Relaxed structures from a DFT study of an O vacancy holding one H in amorphous In-Zn oxide (In:Zn = 1:5)

They can include metastable forms and reference structures, such as a clean host or a free molecule. Learned potentials proposed many of the starting structures, and made any amorphous part.

A periodic cell (HIn12O77Zn60, charge +1), relaxed in r2SCAN:
150
Lattice="12.2896 0 0 0 12.2896 0 0 0 12.2896" pbc="T T T"
Zn 9.55 5.086 0.015
Zn 5.76 0.137 0.112
O 3.865 0.512 0.178
Zn 6.839 3.308 0.276
O 0.793 8.019 0.33
O 0.402 1.494 0.583
O 10.472 6.952 0.616
Zn 11.243 8.799 0.565
O 7.104 1.351 0.682
O 9.215 9.633 0.698
O 9.934 0.611 0.945
Zn 2.405 5.013 0.967
O 6.626 7.361 1.031
O 6.443 10.739 1.021
O 3.012 3.188 1.337
Zn 4.656 7.689 1.278
Zn 2.824 11.644 1.289
Zn 7.586 9.001 1.379
O 5.98 4.423 1.551
O 0.655 5.525 1.651
O 11.723 10.5 1.668
Zn 9.875 11.092 1.772
Zn 11.215 1.611 1.962
O 8.81 5.196 1.988
O 3.305 6.521 2.027
Zn 1.412 7.318 2.003
Zn 1.543 2.147 2.123
Zn 8.175 0.836 2.186
Zn 7.01 5.866 2.269
Zn 4.684 3.404 2.442
Zn 10.192 6.727 2.459
O 4.875 8.965 2.818
Zn 6.089 10.496 2.872
O 11.033 3.16 3.058
H 7.594 9.25 3.146
O 2.887 11.21 3.097
O 0.357 0.819 3.155
Zn 0.129 4.797 3.389
O 1.311 8.654 3.395
O 9.044 11.705 3.413
Zn 3.117 9.301 3.488
Zn 11.999 9.785 3.457
O 4.672 1.819 3.575
O 8.186 2.123 3.622
O 10.438 8.547 3.65
In 9.255 4.006 3.681
O 1.435 3.18 3.797
Zn 3.298 5.941 3.911
O 10.677 5.724 4.033
Zn 9.01 9.821 4.03
Zn 4.182 12.287 4.124
O 4.4 4.429 4.244
Zn 5.418 7.848 4.286
O 6.013 11.725 4.294
Zn 1.369 11.958 4.252
O 6.809 6.491 4.396
Zn 6.49 1.522 4.513
Zn 12.132 2.306 4.527
O 1.477 5.759 4.609
Zn 9.3 0.8 4.825
In 3.16 2.735 4.891
O 3.56 7.744 4.988
Zn 1.587 7.667 5.062
Zn 10.875 7.351 5.179
O 0.081 10.764 5.201
O 2.772 0.616 5.336
In 6.127 4.7 5.475
O 10.877 1.503 5.74
O 8.286 4.116 5.681
O 5.953 9.007 5.852
O 8.587 9.761 5.906
O 7.812 0.655 6.054
O 5.873 2.651 6.059
In 7.683 7.791 6.069
O 11.52 4.161 6.241
In 6.739 11.07 6.227
O 0.148 7.575 6.318
Zn 11.719 12.193 6.389
Zn 9.815 5.058 6.52
O 2.254 3.473 6.617
In 0.93 5.256 6.58
O 9.521 6.983 6.551
Zn 0.529 9.474 6.648
Zn 4.186 8.721 6.7
O 2.545 9.809 6.751
O 5.109 5.648 7.011
Zn 2.724 11.793 6.988
O 4.863 11.829 7.108
In 7.773 2.456 7.232
Zn 5.01 1.432 7.382
Zn 11.101 2.716 7.464
O 1.007 0.544 7.578
Zn 3.655 4.585 7.621
Zn 9.387 10.203 7.662
O 10.598 11.656 7.894
O 7.339 7.332 8.127
O 2.148 5.698 8.177
O 7.472 10.632 8.222
In 1.958 2.269 8.407
O 9.488 2.315 8.487
O 4.041 2.774 8.461
O 9.951 5.027 8.54
Zn 6.209 5.798 8.591
O 4.759 9.033 8.633
O 0.364 9.827 8.553
O 6.561 1.398 8.679
O 7.078 4.059 8.658
Zn 2.316 9.579 8.743
In 9.265 6.929 8.926
Zn 6.704 8.982 8.923
Zn 4.728 11.036 8.915
O 0.111 3.2 8.961
Zn 0.137 11.687 8.969
O 2.838 11.465 9.127
O 9.797 8.904 9.156
Zn 9.998 0.626 9.251
Zn 7.144 12.096 9.498
Zn 5.738 2.904 9.563
Zn 11.581 4.919 9.581
Zn 8.701 3.995 9.766
Zn 11.78 8.649 9.79
Zn 1.731 6.372 9.921
O 2.366 8.214 10.043
O 12.056 6.743 10.117
Zn 4.265 7.89 10.195
O 11.701 0.551 10.404
O 5.488 6.393 10.359
O 2.157 1.902 10.544
O 5.62 11.49 10.59
O 8.776 12.093 10.568
O 8.585 5.994 10.749
O 7.26 8.936 10.83
Zn 2.788 12.283 10.829
In 9.139 10.005 10.921
In 0.142 2.501 11.051
Zn 4.43 5.029 11.177
O 11.269 10 11.198
O 5.19 3.273 11.338
O 2.588 5.301 11.339
Zn 7.118 6.995 11.436
O 11.406 4.317 11.485
O 8.568 3.279 11.583
Zn 5.713 9.867 11.697
Zn 8.79 1.354 11.812
Zn 2.154 9.072 11.812
Zn 3.509 2.408 11.917
O 4.165 8.773 12.024
O 1.807 11.017 12.056
Zn 12.146 6.163 12.175
In 12.095 11.728 12.226

A periodic cell (HIn12O77Zn60, charge +1), relaxed in HSE06:
150
Lattice="12.2896 0 0 0 12.2896 0 0 0 12.2896" pbc="T T T"
Zn 9.551 5.084 0.016
Zn 5.758 0.127 0.12
O 3.864 0.512 0.182
Zn 6.821 3.291 0.264
O 0.791 8.025 0.334
O 0.396 1.48 0.567
O 10.473 6.946 0.626
Zn 11.24 8.801 0.561
O 7.098 1.346 0.683
O 9.211 9.646 0.686
O 9.906 0.633 0.964
Zn 2.409 5.021 0.958
O 6.629 7.361 1.028
O 6.421 10.728 1.03
O 3.012 3.195 1.333
Zn 4.659 7.707 1.284
Zn 2.835 11.625 1.283
Zn 7.581 9.012 1.364
O 5.978 4.407 1.551
O 0.661 5.525 1.649
O 11.72 10.515 1.66
Zn 9.876 11.104 1.76
Zn 11.227 1.61 1.948
O 8.812 5.19 2.011
O 3.314 6.522 2.03
Zn 1.424 7.315 1.993
Zn 1.54 2.161 2.111
Zn 8.195 0.87 2.188
Zn 7.013 5.852 2.235
Zn 4.672 3.413 2.455
Zn 10.183 6.727 2.47
O 4.882 8.96 2.832
Zn 6.098 10.488 2.891
O 0.379 0.822 3.137
O 11.025 3.153 3.058
H 7.59 9.251 3.149
O 2.907 11.207 3.095
Zn 0.13 4.797 3.384
O 1.323 8.65 3.387
Zn 12.006 9.773 3.447
O 9.058 11.704 3.414
Zn 3.126 9.301 3.509
O 4.665 1.833 3.598
O 8.188 2.134 3.634
O 10.437 8.55 3.648
In 9.266 4.009 3.695
O 1.434 3.18 3.794
Zn 3.303 5.94 3.914
O 10.682 5.716 4.035
Zn 9.023 9.835 4.045
Zn 4.183 0.011 4.13
Zn 1.385 11.959 4.239
O 4.4 4.427 4.263
Zn 5.427 7.858 4.306
O 6.013 11.729 4.304
O 6.808 6.495 4.438
Zn 6.494 1.527 4.527
Zn 12.13 2.285 4.5
O 1.484 5.749 4.616
Zn 9.292 0.804 4.83
In 3.145 2.737 4.886
Zn 1.59 7.654 5.049
O 3.565 7.744 4.993
Zn 10.868 7.347 5.182
O 0.097 10.77 5.191
O 2.77 0.625 5.339
In 6.127 4.702 5.486
O 10.89 1.494 5.733
O 8.287 4.119 5.678
O 5.961 9.017 5.867
O 8.577 9.756 5.91
O 7.809 0.655 6.064
O 5.895 2.662 6.068
In 7.682 7.794 6.076
In 6.737 11.075 6.231
O 11.51 4.182 6.264
O 0.153 7.586 6.297
Zn 11.73 12.19 6.39
Zn 9.8 5.068 6.537
O 2.244 3.458 6.611
In 0.93 5.24 6.566
O 9.512 6.992 6.554
Zn 0.536 9.474 6.645
Zn 4.191 8.732 6.705
O 2.548 9.809 6.756
O 5.109 5.625 7.019
Zn 2.727 11.79 6.988
O 4.866 11.832 7.108
In 7.772 2.456 7.238
Zn 5.024 1.435 7.375
Zn 11.103 2.715 7.455
O 1.016 0.546 7.586
Zn 3.642 4.575 7.609
Zn 9.379 10.203 7.667
O 10.603 11.649 7.888
O 7.345 7.334 8.126
O 2.124 5.674 8.163
O 7.466 10.639 8.215
In 1.948 2.27 8.406
O 9.486 2.31 8.47
O 4.021 2.759 8.451
O 9.941 5.041 8.556
Zn 6.214 5.8 8.587
O 4.767 9.037 8.64
O 0.358 9.821 8.55
O 6.566 1.399 8.677
O 7.073 4.055 8.658
Zn 2.307 9.587 8.745
In 9.253 6.931 8.935
Zn 6.712 8.987 8.919
Zn 4.721 11.034 8.912
O 0.11 3.185 8.966
Zn 0.134 11.683 8.961
O 2.839 11.463 9.136
Zn 10.002 0.621 9.24
O 9.786 8.896 9.167
Zn 5.722 2.9 9.544
Zn 7.141 12.096 9.498
Zn 11.568 4.908 9.592
Zn 8.687 4.004 9.769
Zn 11.773 8.642 9.785
Zn 1.732 6.372 9.905
O 2.369 8.21 10.032
O 12.061 6.733 10.122
Zn 4.265 7.897 10.194
O 11.701 0.539 10.411
O 5.486 6.396 10.352
O 2.148 1.905 10.54
O 5.62 11.495 10.587
O 8.78 12.091 10.56
Zn 2.784 0 10.833
O 8.584 6.005 10.754
O 7.268 8.95 10.829
In 9.144 10.011 10.92
In 0.138 2.485 11.042
Zn 4.435 5.031 11.17
O 11.264 10 11.197
O 5.179 3.272 11.322
O 2.599 5.315 11.335
Zn 7.11 7.009 11.424
O 11.413 4.292 11.486
O 8.56 3.282 11.582
Zn 5.713 9.875 11.688
Zn 8.776 1.352 11.814
Zn 2.155 9.059 11.8
Zn 3.505 2.405 11.916
O 4.168 8.774 12.021
O 1.812 11.01 12.054
Zn 12.142 6.164 12.178
In 12.113 11.711 12.216

A periodic cell (HIn12O77Zn60, net moment 1 μB), relaxed in r2SCAN:
150
Lattice="12.2896 0 0 0 12.2896 0 0 0 12.2896" pbc="T T T"
Zn 5.719 0.229 0.026
O 3.825 0.549 0.13
Zn 9.535 5.056 0.054
Zn 6.808 3.248 0.188
O 0.797 8.017 0.358
O 0.337 1.462 0.562
Zn 11.249 8.785 0.608
O 7.096 1.359 0.705
O 10.44 6.947 0.67
O 9.244 9.661 0.708
O 6.628 7.402 0.946
O 6.349 10.845 0.895
O 9.852 0.577 0.999
Zn 2.403 5.067 0.977
O 5.706 4.537 1.149
Zn 7.524 9.073 1.238
O 2.923 3.192 1.287
Zn 4.688 7.763 1.314
Zn 2.895 11.606 1.256
O 0.662 5.562 1.668
O 11.765 10.509 1.673
Zn 11.169 1.603 1.943
Zn 9.926 11.072 1.854
O 8.696 5.135 1.958
O 3.346 6.569 2.028
Zn 1.464 7.345 2.039
Zn 1.483 2.152 2.083
Zn 6.873 5.816 2.132
Zn 8.183 0.804 2.203
Zn 4.599 3.486 2.366
Zn 10.093 6.76 2.512
H 7.583 9.685 2.813
Zn 6.124 10.633 2.776
O 5.037 9.007 2.854
O 10.96 3.147 3.018
O 0.33 0.811 3.132
O 2.921 11.172 3.062
O 4.667 1.846 3.422
Zn 0.172 4.869 3.423
O 1.457 8.691 3.412
Zn 12.139 9.791 3.45
O 9.092 11.568 3.531
O 8.188 2.085 3.632
O 10.639 8.553 3.626
Zn 3.3 9.275 3.582
In 9.223 4.025 3.679
O 1.319 3.193 3.751
Zn 3.614 6.088 3.933
O 6.111 6.111 3.887
Zn 8.989 9.572 3.856
Zn 4.161 0.066 3.991
O 10.67 5.716 4.031
O 4.254 4.306 4.213
Zn 6.048 8.023 4.214
Zn 1.389 11.95 4.18
O 5.999 11.825 4.253
Zn 6.434 1.589 4.388
O 8.054 7.963 4.362
Zn 12.047 2.315 4.486
O 1.617 5.763 4.599
Zn 9.302 0.736 4.836
In 3.035 2.742 4.832
O 3.705 7.814 5.01
Zn 1.738 7.656 5.062
Zn 10.917 7.346 5.18
O 0.151 10.781 5.21
O 2.774 0.639 5.265
In 6.04 4.697 5.402
O 10.86 1.504 5.744
O 8.275 4.182 5.665
O 5.903 2.639 5.993
O 6.11 9.179 5.953
O 7.855 0.622 6.096
O 11.504 4.2 6.235
In 6.592 11.241 6.24
O 0.248 7.556 6.268
In 8.023 8.171 6.379
Zn 11.753 12.208 6.362
Zn 9.798 5.11 6.54
In 0.936 5.298 6.537
O 2.198 3.471 6.599
Zn 0.573 9.45 6.622
Zn 4.294 8.734 6.656
O 9.757 7.047 6.766
O 2.595 9.808 6.751
Zn 2.686 11.788 6.926
O 5.104 5.611 7.014
O 4.768 11.887 7.128
In 7.773 2.479 7.184
Zn 4.969 1.497 7.321
Zn 11.068 2.758 7.442
O 1.033 0.543 7.544
Zn 3.618 4.597 7.618
Zn 9.476 10.198 7.78
O 10.653 11.653 7.881
O 7.536 10.605 8.117
O 2.079 5.612 8.236
O 7.399 7.329 8.222
In 1.922 2.299 8.381
O 4.008 2.781 8.42
O 9.472 2.289 8.461
O 0.375 9.781 8.534
O 6.546 1.388 8.591
O 7.093 4.049 8.636
O 9.965 4.971 8.577
Zn 6.217 5.791 8.582
O 4.764 9.025 8.647
Zn 2.338 9.499 8.712
Zn 4.638 11.036 8.91
O 0.063 3.166 8.962
In 9.345 6.893 9.018
Zn 6.695 9.005 8.951
Zn 0.229 11.656 8.954
O 2.747 11.419 9.146
Zn 10.042 0.629 9.228
O 9.835 8.89 9.246
Zn 7.157 12.101 9.419
Zn 5.719 2.909 9.489
Zn 11.617 4.909 9.593
Zn 8.71 3.947 9.757
Zn 11.848 8.62 9.829
Zn 1.814 6.279 10.016
O 2.378 8.161 10.04
O 12.1 6.71 10.174
Zn 4.27 7.8 10.218
O 11.717 0.499 10.384
O 5.529 6.351 10.381
O 2.108 1.907 10.509
O 5.618 11.536 10.498
O 8.776 12.094 10.52
Zn 2.761 0.01 10.814
O 8.611 5.971 10.793
O 7.275 9.004 10.838
In 0.094 2.47 11.036
In 9.183 10.032 10.954
O 11.318 9.977 11.219
O 5.19 3.135 11.261
O 2.808 5.311 11.393
Zn 7.144 7.029 11.385
O 11.403 4.299 11.507
O 8.573 3.233 11.565
Zn 4.713 5.043 11.616
Zn 5.651 9.919 11.618
Zn 8.766 1.31 11.812
Zn 3.453 2.474 11.847
Zn 2.161 9.04 11.805
O 4.162 8.782 12.011
O 1.841 10.989 12.049
Zn 12.115 6.165 12.227
In 12.144 11.688 12.222

A periodic cell (HIn12O77Zn60, net moment 1 μB), relaxed in HSE06:
150
Lattice="12.2896 0 0 0 12.2896 0 0 0 12.2896" pbc="T T T"
Zn 5.714 0.214 0.034
O 3.822 0.548 0.134
Zn 9.528 5.063 0.058
Zn 6.795 3.241 0.174
O 0.793 8.028 0.363
O 0.334 1.448 0.547
Zn 11.243 8.788 0.606
O 7.086 1.358 0.694
O 10.442 6.939 0.678
O 9.239 9.669 0.693
O 6.631 7.397 0.944
O 6.327 10.833 0.909
O 9.829 0.593 1.012
Zn 2.412 5.075 0.971
O 5.706 4.526 1.15
Zn 7.52 9.077 1.224
O 2.925 3.197 1.283
Zn 4.696 7.779 1.318
Zn 2.899 11.589 1.251
O 0.672 5.563 1.665
O 11.751 10.525 1.669
Zn 9.908 11.081 1.844
Zn 11.181 1.593 1.931
O 8.695 5.133 1.98
O 3.355 6.574 2.03
Zn 1.476 7.346 2.028
Zn 1.481 2.166 2.071
Zn 6.865 5.806 2.131
Zn 8.192 0.856 2.197
Zn 4.591 3.489 2.374
Zn 10.08 6.756 2.521
H 7.594 9.668 2.809
Zn 6.138 10.621 2.798
O 5.042 9.002 2.867
O 10.942 3.129 3.017
O 0.352 0.812 3.116
O 2.938 11.176 3.062
O 4.664 1.857 3.443
Zn 0.181 4.872 3.42
O 1.464 8.691 3.404
Zn 12.138 9.78 3.442
O 9.1 11.559 3.539
O 8.181 2.097 3.644
O 10.638 8.547 3.624
Zn 3.306 9.278 3.596
O 1.316 3.192 3.748
In 9.23 4.026 3.688
Zn 3.625 6.09 3.933
O 6.121 6.097 3.901
Zn 9.003 9.581 3.885
Zn 4.161 0.08 3.997
O 10.676 5.705 4.031
O 4.25 4.305 4.229
Zn 6.051 8.014 4.222
Zn 1.404 11.954 4.175
O 5.994 11.822 4.265
Zn 6.434 1.583 4.409
O 8.05 7.978 4.379
Zn 12.041 2.293 4.459
O 1.621 5.754 4.608
Zn 9.288 0.734 4.841
In 3.021 2.75 4.827
Zn 1.737 7.644 5.043
O 3.704 7.815 5.017
Zn 10.915 7.338 5.181
O 0.166 10.785 5.202
O 2.775 0.654 5.271
In 6.038 4.691 5.406
O 10.869 1.492 5.737
O 8.277 4.184 5.661
O 5.918 2.651 6.003
O 6.116 9.187 5.965
O 7.838 0.626 6.099
In 6.588 11.242 6.245
O 11.502 4.219 6.257
O 0.253 7.56 6.252
In 8.021 8.171 6.382
Zn 11.765 12.205 6.364
In 0.936 5.291 6.53
O 2.19 3.459 6.595
Zn 9.79 5.115 6.551
Zn 0.582 9.447 6.619
Zn 4.297 8.745 6.659
O 9.747 7.053 6.769
O 2.599 9.81 6.758
Zn 2.691 11.788 6.929
O 5.108 5.589 7.015
O 4.775 11.89 7.131
In 7.77 2.479 7.192
Zn 4.981 1.5 7.319
Zn 11.075 2.756 7.433
O 1.044 0.544 7.553
Zn 3.609 4.588 7.606
Zn 9.481 10.197 7.789
O 10.66 11.651 7.88
O 7.539 10.613 8.109
O 2.068 5.601 8.219
O 7.401 7.333 8.215
In 1.914 2.301 8.379
O 9.472 2.288 8.443
O 3.991 2.768 8.41
O 0.37 9.774 8.532
O 6.551 1.392 8.592
O 7.089 4.045 8.637
O 9.957 4.986 8.589
Zn 6.222 5.792 8.576
O 4.774 9.031 8.656
Zn 2.329 9.509 8.717
Zn 6.706 9.012 8.944
Zn 4.633 11.035 8.912
Zn 0.226 11.653 8.949
O 0.064 3.153 8.966
In 9.331 6.896 9.017
Zn 10.047 0.629 9.22
O 2.75 11.417 9.158
O 9.828 8.88 9.257
Zn 7.157 12.101 9.418
Zn 5.703 2.907 9.474
Zn 11.601 4.897 9.609
Zn 8.699 3.957 9.758
Zn 11.844 8.612 9.828
Zn 1.816 6.281 9.996
O 2.382 8.16 10.033
O 12.109 6.699 10.18
Zn 4.274 7.812 10.218
O 11.719 0.492 10.392
O 5.529 6.355 10.373
O 2.103 1.91 10.504
O 5.621 11.538 10.495
O 8.783 12.092 10.513
Zn 2.751 0.016 10.82
O 8.613 5.984 10.792
O 7.282 9.014 10.834
In 0.097 2.457 11.029
In 9.186 10.037 10.951
O 5.182 3.142 11.248
O 11.312 9.979 11.217
O 2.81 5.325 11.39
Zn 7.137 7.038 11.377
O 11.414 4.273 11.509
O 8.567 3.237 11.562
Zn 4.711 5.043 11.599
Zn 5.658 9.924 11.613
Zn 8.755 1.309 11.812
Zn 3.454 2.469 11.847
Zn 2.162 9.03 11.796
O 4.166 8.786 12.009
O 1.838 10.984 12.049
Zn 12.113 6.166 12.232
In 12.152 11.673 12.216

A periodic cell (HIn12O77Zn60, charge -1), relaxed in r2SCAN:
150
Lattice="12.2896 0 0 0 12.2896 0 0 0 12.2896" pbc="T T T"
Zn 5.715 0.132 0.142
Zn 6.806 3.169 0.089
O 3.828 0.53 0.194
O 0.86 8.047 0.335
O 10.502 7.12 0.543
O 0.368 1.534 0.563
Zn 11.323 8.869 0.603
O 7.13 1.298 0.672
O 9.196 9.716 0.678
O 9.991 0.58 0.924
Zn 2.363 5.051 0.937
O 5.735 4.521 1.036
O 6.688 7.358 0.953
O 6.389 10.74 1.047
O 2.973 3.217 1.299
Zn 4.726 7.683 1.328
Zn 2.819 11.622 1.294
Zn 7.615 8.998 1.37
O 8.93 5.017 1.613
O 0.61 5.563 1.63
O 11.778 10.534 1.678
Zn 9.919 11.072 1.815
Zn 7.084 5.69 1.89
Zn 11.189 1.666 1.97
O 3.312 6.538 2.015
Zn 1.434 7.34 2.012
Zn 1.527 2.173 2.097
Zn 8.169 0.746 2.178
Zn 10.205 6.53 2.26
Zn 4.691 3.537 2.359
O 5 8.869 2.924
Zn 6.158 10.451 2.927
O 0.365 0.85 3.14
O 10.926 3.179 3.092
H 7.659 9.328 3.101
O 2.928 11.181 3.097
O 4.666 1.881 3.435
Zn 0.072 4.826 3.382
O 1.39 8.692 3.39
O 9.086 11.698 3.429
Zn 3.228 9.278 3.531
Zn 12.066 9.812 3.476
O 8.183 2.047 3.584
In 9.057 4.039 3.606
O 7.197 5.044 3.667
O 10.51 8.659 3.691
O 1.385 3.228 3.755
O 10.587 5.764 3.94
Zn 3.328 6.01 3.917
Zn 4.212 0.058 4.029
Zn 9.039 9.826 4.1
O 4.35 4.441 4.17
Zn 1.399 11.996 4.23
O 6.037 11.795 4.253
Zn 6.473 1.556 4.418
Zn 12.087 2.384 4.531
Zn 5.566 7.868 4.506
O 1.467 5.805 4.566
Zn 9.312 0.838 4.809
In 3.149 2.775 4.805
O 3.596 7.753 5.02
Zn 10.831 7.375 5.125
Zn 1.604 7.706 5.062
O 0.147 10.791 5.211
O 2.817 0.655 5.285
In 6.179 4.673 5.393
O 10.896 1.495 5.748
O 8.415 3.945 5.823
O 8.552 9.701 5.941
O 5.86 2.616 5.974
In 7.624 7.682 5.992
O 5.844 9.248 5.952
O 7.871 0.612 6.072
O 11.58 4.155 6.161
In 6.748 11.119 6.249
O 0.139 7.576 6.283
Zn 11.735 12.194 6.382
Zn 9.856 5.045 6.459
In 0.955 5.287 6.543
O 2.246 3.483 6.555
O 9.558 6.969 6.57
Zn 4.165 8.829 6.741
Zn 0.507 9.468 6.665
O 2.506 9.825 6.773
O 5.142 5.561 6.964
Zn 2.744 11.799 6.953
O 4.819 11.839 7.139
In 7.798 2.421 7.195
Zn 5.011 1.437 7.3
Zn 11.086 2.754 7.426
O 1.044 0.519 7.552
Zn 3.66 4.566 7.574
Zn 9.391 10.153 7.651
O 10.642 11.591 7.88
O 7.333 7.332 8.116
O 2.151 5.663 8.18
In 1.958 2.269 8.35
O 7.505 10.652 8.251
O 4.02 2.746 8.383
O 9.523 2.272 8.48
O 10.042 4.992 8.498
O 6.567 1.378 8.614
O 7.084 4.047 8.617
Zn 6.204 5.784 8.572
O 0.389 9.78 8.578
O 4.75 9.043 8.709
In 9.275 6.894 8.826
Zn 2.34 9.544 8.775
O 0.126 3.194 8.915
Zn 6.708 8.995 8.868
Zn 4.713 11.054 8.946
Zn 0.193 11.651 8.959
Zn 10.019 0.574 9.204
O 9.846 8.857 9.157
O 2.81 11.439 9.164
Zn 5.718 2.912 9.452
Zn 11.666 4.946 9.532
Zn 7.144 12.113 9.505
Zn 8.748 3.925 9.634
Zn 11.809 8.61 9.825
Zn 1.879 6.301 9.977
O 12.185 6.717 10.142
O 2.43 8.176 10.069
Zn 4.326 7.821 10.252
O 11.722 0.529 10.369
O 5.548 6.335 10.386
O 2.137 1.896 10.5
O 8.806 12.053 10.533
O 5.627 11.507 10.608
O 8.648 5.95 10.665
Zn 2.783 0.002 10.842
O 7.285 8.94 10.796
In 9.174 9.972 10.897
In 0.132 2.478 10.995
O 5.171 3.086 11.222
O 11.301 10.009 11.197
O 8.549 3.144 11.424
O 11.431 4.303 11.429
O 2.805 5.284 11.364
Zn 7.211 6.998 11.351
Zn 4.711 5.006 11.576
Zn 5.757 9.862 11.687
Zn 8.823 1.266 11.795
Zn 2.224 9.079 11.817
Zn 3.463 2.443 11.872
Zn 9.59 4.857 12.099
O 4.214 8.768 12.067
O 1.799 11.021 12.062
Zn 12.12 6.23 12.151
In 12.084 11.758 12.226

A periodic cell (HIn12O77Zn60, charge -1), relaxed in HSE06:
150
Lattice="12.2896 0 0 0 12.2896 0 0 0 12.2896" pbc="T T T"
Zn 5.716 0.118 0.146
Zn 6.789 3.156 0.076
O 3.83 0.531 0.195
O 0.86 8.058 0.34
O 0.358 1.515 0.55
O 10.507 7.129 0.558
Zn 11.323 8.877 0.606
O 7.117 1.299 0.672
O 9.19 9.73 0.672
Zn 2.368 5.061 0.928
O 9.947 0.609 0.952
O 5.732 4.509 1.035
O 6.697 7.35 0.959
O 6.374 10.726 1.052
O 2.966 3.222 1.289
Zn 4.737 7.698 1.333
Zn 2.833 11.61 1.287
Zn 7.614 9.002 1.366
O 8.93 5.005 1.62
O 0.615 5.565 1.626
O 11.775 10.553 1.674
Zn 9.918 11.086 1.806
Zn 7.08 5.667 1.892
Zn 11.197 1.666 1.961
O 3.321 6.541 2.015
Zn 1.445 7.339 2.004
Zn 1.52 2.187 2.087
Zn 8.198 0.79 2.176
Zn 10.188 6.512 2.258
Zn 4.674 3.541 2.362
O 5.003 8.874 2.927
Zn 6.162 10.456 2.938
O 0.378 0.858 3.131
O 10.913 3.176 3.091
H 7.651 9.323 3.11
O 2.94 11.184 3.094
O 4.648 1.891 3.45
Zn 0.071 4.829 3.378
O 1.399 8.691 3.385
O 9.094 11.699 3.431
Zn 3.235 9.281 3.544
Zn 12.071 9.805 3.474
O 8.176 2.06 3.598
In 9.056 4.042 3.62
O 7.204 5.047 3.683
O 10.51 8.672 3.702
O 1.379 3.231 3.753
O 10.586 5.76 3.942
Zn 3.333 6.012 3.916
Zn 4.206 0.068 4.04
Zn 9.05 9.844 4.121
O 4.346 4.438 4.179
Zn 1.409 12.002 4.221
O 6.031 11.805 4.26
Zn 6.468 1.552 4.425
Zn 12.077 2.37 4.51
Zn 5.583 7.89 4.514
O 1.475 5.799 4.572
Zn 9.299 0.838 4.817
In 3.131 2.779 4.797
Zn 1.614 7.697 5.05
O 3.605 7.752 5.018
Zn 10.831 7.374 5.125
O 0.163 10.8 5.207
O 2.812 0.666 5.29
In 6.179 4.662 5.389
O 10.903 1.488 5.745
O 8.423 3.941 5.831
O 5.878 2.621 5.977
In 7.641 7.683 5.995
O 5.841 9.274 5.95
O 8.546 9.701 5.953
O 7.865 0.61 6.085
O 11.579 4.172 6.183
O 0.15 7.585 6.265
In 6.743 11.125 6.255
Zn 11.745 12.195 6.385
O 2.242 3.472 6.548
Zn 9.852 5.053 6.474
In 0.961 5.275 6.531
O 9.564 6.977 6.581
Zn 4.173 8.835 6.742
Zn 0.514 9.467 6.664
O 2.511 9.821 6.779
O 5.15 5.539 6.957
Zn 2.746 11.795 6.955
O 4.819 11.847 7.144
In 7.8 2.423 7.195
Zn 5.023 1.443 7.297
Zn 11.088 2.753 7.421
O 1.054 0.524 7.564
Zn 3.656 4.558 7.559
Zn 9.384 10.155 7.661
O 10.649 11.586 7.878
O 7.345 7.335 8.114
O 2.139 5.645 8.163
O 7.498 10.657 8.248
In 1.951 2.274 8.349
O 4.004 2.735 8.374
O 9.522 2.268 8.469
O 10.035 5.004 8.511
O 6.574 1.382 8.611
O 7.079 4.042 8.613
Zn 6.216 5.786 8.559
O 0.384 9.773 8.578
O 4.76 9.042 8.712
In 9.269 6.894 8.836
Zn 2.333 9.547 8.776
O 0.127 3.181 8.923
Zn 6.717 8.995 8.867
Zn 4.706 11.046 8.943
Zn 0.194 11.648 8.954
Zn 10.024 0.569 9.198
O 9.836 8.849 9.173
O 2.809 11.432 9.174
Zn 5.706 2.907 9.436
Zn 7.141 12.113 9.503
Zn 8.738 3.923 9.626
Zn 11.647 4.931 9.553
Zn 11.801 8.604 9.824
Zn 1.877 6.299 9.959
O 12.187 6.704 10.149
O 2.436 8.169 10.057
Zn 4.33 7.824 10.249
O 11.723 0.517 10.379
O 5.553 6.335 10.375
O 2.129 1.896 10.497
O 8.808 12.049 10.526
O 5.626 11.508 10.603
O 8.651 5.955 10.668
Zn 2.782 0.007 10.845
O 7.295 8.946 10.796
In 9.176 9.976 10.903
In 0.13 2.461 10.989
O 5.162 3.094 11.205
O 11.295 10.011 11.2
Zn 7.208 7.003 11.349
O 8.537 3.141 11.415
O 11.429 4.271 11.436
O 2.809 5.297 11.359
Zn 4.712 5.008 11.56
Zn 5.763 9.864 11.68
Zn 8.803 1.259 11.793
Zn 2.231 9.064 11.806
Zn 3.462 2.441 11.867
Zn 9.578 4.832 12.098
O 4.22 8.764 12.06
O 1.808 11.012 12.061
Zn 12.112 6.241 12.157
In 12.108 11.74 12.218
